Relaxed surfaces of NaGdTiO4 (Pbcm)

Miller indices refer to the conventional cell with roughly a = 12.7 Å, b = 5.4 Å, c = 5.3 Å. A slab's termination, or an adsorbate's site, needn't be the most stable one. Unless it was free, the lattice is the bulk crystal's, which may come from another functional.

A (100) slab (4 Gd, 4 Na, 16 O and 4 Ti atoms), relaxed in r2SCAN with the first 8 atoms held:
28
Lattice="5.2529 0 0 0 5.3532 0 0 0 25.8016" pbc="T T F"
Gd 1.313 0.108 11.554
Gd 3.94 2.568 11.554
O 3.94 0.312 12.064
O 1.313 2.365 12.064
O 3.94 2.988 13.738
O 1.313 5.042 13.738
Gd 1.313 2.785 14.247
Gd 3.94 5.245 14.247
Na 3.94 2.715 7.749
Na 1.313 5.316 7.749
O 1.313 2.878 7.807
O 3.94 5.151 7.807
Ti 1.313 2.712 9.536
Ti 3.94 5.318 9.536
O 0 1.338 9.838
O 2.626 1.338 9.838
O 0 4.015 10.148
O 2.626 4.015 10.148
O 0 1.338 15.654
O 2.626 1.338 15.654
O 0 4.015 15.963
O 2.626 4.015 15.963
Ti 1.313 0.036 16.266
Ti 3.94 2.641 16.266
O 1.313 0.202 17.994
O 3.94 2.475 17.994
Na 3.94 0.038 18.053
Na 1.313 2.639 18.052
